Relaxed structures: I4/mmm Ba2PbO4(001) on Pm-3m KHgF3(110)

3 cells of Ba2PbO4(001) on 2 of KHgF3(110), with [010] along [001]; the film is strained by +4.6% and −1.4% in the plane and −0.9% along its normal. The learned potential PET-MAD placed the film on the substrate, for up to three pairs of terminations. DFT then relaxed up to 6 Å on each side of the interface, with the rest of the substrate held and the rest of the film rigid, and the same atoms of each slab alone.

The interface (18 Ba, 42 F, 14 Hg, 14 K, 36 O and 9 Pb atoms), relaxed in r2SCAN+rVV10:
133
Lattice="4.5102 0 0 0 12.7569 0 0 0 53.76" pbc="T T F"
F 2.228 4.516 6.935
F 2.228 10.895 6.935
Hg 2.228 2.753 8.019
Hg 2.228 9.131 8.019
K 4.494 5.486 8.165
K 4.494 11.865 8.165
F 2.233 0.726 8.63
F 2.233 7.105 8.63
F 4.484 2.79 8.718
F 4.484 9.168 8.718
F 2.209 4.4 9.834
F 2.209 10.779 9.834
Hg 2.244 0.018 10.882
Hg 2.244 6.397 10.882
F 4.497 0.139 11.125
F 4.497 6.517 11.125
K 4.488 3.283 11.289
K 4.488 9.661 11.289
F 2.255 1.595 12.539
F 2.255 4.784 12.539
F 2.255 7.973 12.539
F 2.255 11.162 12.539
K 0 0 14.133
F 0 3.189 14.133
Hg 2.255 3.189 14.133
K 0 6.378 14.133
F 0 9.568 14.133
Hg 2.255 9.568 14.133
F 2.255 1.595 15.728
F 2.255 4.784 15.728
F 2.255 7.973 15.728
F 2.255 11.162 15.728
F 0 0 17.322
Hg 2.255 0 17.322
K 0 3.189 17.322
F 0 6.378 17.322
Hg 2.255 6.378 17.322
K 0 9.568 17.322
F 2.255 1.595 18.917
F 2.255 4.784 18.917
F 2.255 7.973 18.917
F 2.255 11.162 18.917
K 0 0 20.511
F 0 3.189 20.511
Hg 2.255 3.189 20.511
K 0 6.378 20.511
F 0 9.568 20.511
Hg 2.255 9.568 20.511
F 2.255 1.595 22.106
F 2.255 4.784 22.106
F 2.255 7.973 22.106
F 2.255 11.162 22.106
F 0.033 12.498 23.39
F 4.423 6.618 23.457
K 0.291 9.639 23.512
Hg 2.167 6.364 23.636
K 0.053 2.726 23.676
Hg 2.298 12.653 23.746
F 2.29 1.745 24.893
F 1.999 8.024 25.223
F 1.967 4.876 25.422
F 1.986 10.867 25.502
K 4.329 6.568 26.027
K 1.93 0.372 26.948
F 4.274 3.502 27.142
Hg 2.011 9.342 27.204
F 4.262 8.708 27.449
Hg 2.017 4.32 27.467
F 4.192 0.13 27.837
F 1.998 6.728 27.839
O 1.993 9.475 29.347
O 1.992 3.84 29.445
Ba 4.242 6.946 29.45
Ba 4.236 2.214 29.53
Ba 4.241 11.121 29.631
O 1.959 0.391 29.655
O 1.987 6.752 30.994
Pb 1.985 4.636 31.515
O 4.241 4.691 31.457
O 4.241 8.802 31.451
Pb 1.985 8.856 31.518
O 4.228 0.344 31.712
Pb 1.976 0.375 31.696
O 1.98 10.934 31.823
O 1.98 2.554 31.938
Ba 4.236 2.537 33.44
Ba 4.239 6.735 33.434
Ba 4.236 10.974 33.453
O 1.986 4.939 33.654
O 1.986 8.595 33.651
O 1.969 0.306 33.787
O 4.237 2.496 35.979
O 4.237 6.748 35.979
O 4.237 11 35.979
Ba 1.982 0.37 36.237
Ba 1.982 4.622 36.237
Ba 1.982 8.875 36.237
O 4.237 0.37 38.124
O 1.981 2.497 38.124
Pb 4.237 2.496 38.124
O 4.237 4.622 38.124
O 1.981 6.749 38.124
Pb 4.237 6.748 38.124
O 4.237 8.874 38.124
O 1.981 11.002 38.124
Pb 4.237 11.001 38.124
Ba 1.982 0.37 40.012
Ba 1.982 4.622 40.012
Ba 1.982 8.875 40.012
O 4.237 2.496 40.27
O 4.237 6.748 40.27
O 4.237 11.001 40.27
O 1.981 0.376 42.543
O 1.981 4.628 42.543
O 1.981 8.881 42.543
Ba 4.229 2.493 42.788
Ba 4.229 6.745 42.788
Ba 4.229 10.997 42.788
Pb 1.979 0.373 44.684
O 4.231 0.369 44.701
O 1.962 2.499 44.685
Pb 1.979 4.625 44.684
O 4.231 4.621 44.701
O 1.962 6.752 44.685
Pb 1.979 8.878 44.684
O 4.231 8.873 44.701
O 1.962 11.004 44.685
Ba 4.237 2.495 46.554
Ba 4.237 6.747 46.554
Ba 4.237 10.999 46.554
O 1.976 0.373 46.795
O 1.976 4.625 46.795
O 1.976 8.878 46.795

The strained slab of I4/mmm Ba2PbO4(001) alone (18 Ba, 36 O and 9 Pb atoms), relaxed in r2SCAN+rVV10:
63
Lattice="4.5102 0 0 0 12.7569 0 0 0 30.72" pbc="T T F"
O 2.061 0.576 6.681
O 2.149 4.617 6.742
O 2.048 8.637 6.684
Ba 4.051 2.482 6.943
Ba 4.051 6.749 6.942
Ba 4.167 10.996 6.934
O 1.954 10.991 8.487
O 4.232 0.333 8.766
Pb 1.956 0.359 8.782
Pb 1.967 4.614 8.837
O 4.26 4.614 8.824
Pb 1.953 8.867 8.783
O 4.228 8.895 8.766
O 2.04 2.482 8.972
O 2.04 6.744 8.989
Ba 4.258 2.495 10.697
Ba 4.258 6.731 10.697
Ba 4.224 10.991 10.703
O 1.962 0.192 10.919
O 1.957 9.041 10.921
O 1.975 4.606 10.981
O 4.234 2.487 13.219
O 4.234 6.739 13.219
O 4.234 10.992 13.219
Ba 1.979 0.361 13.477
Ba 1.979 4.613 13.477
Ba 1.979 8.866 13.477
O 4.235 0.361 15.364
O 1.979 2.488 15.364
Pb 4.234 2.487 15.364
O 4.235 4.613 15.364
O 1.979 6.741 15.364
Pb 4.234 6.74 15.364
O 4.235 8.866 15.364
O 1.979 10.993 15.364
Pb 4.234 10.992 15.364
Ba 1.979 0.361 17.251
Ba 1.979 4.614 17.251
Ba 1.979 8.866 17.251
O 4.235 2.487 17.509
O 4.235 6.74 17.509
O 4.235 10.992 17.509
O 1.979 0.367 19.782
O 1.979 4.62 19.782
O 1.979 8.872 19.782
Ba 4.227 2.484 20.027
Ba 4.227 6.736 20.027
Ba 4.227 10.988 20.027
Pb 1.976 0.364 21.923
O 4.229 0.36 21.94
O 1.96 2.49 21.924
Pb 1.976 4.617 21.923
O 4.229 4.612 21.94
O 1.96 6.743 21.924
Pb 1.976 8.869 21.923
O 4.229 8.865 21.94
O 1.96 10.995 21.924
Ba 4.234 2.486 23.793
Ba 4.234 6.738 23.793
Ba 4.234 10.99 23.793
O 1.974 0.364 24.035
O 1.974 4.617 24.035
O 1.974 8.869 24.035
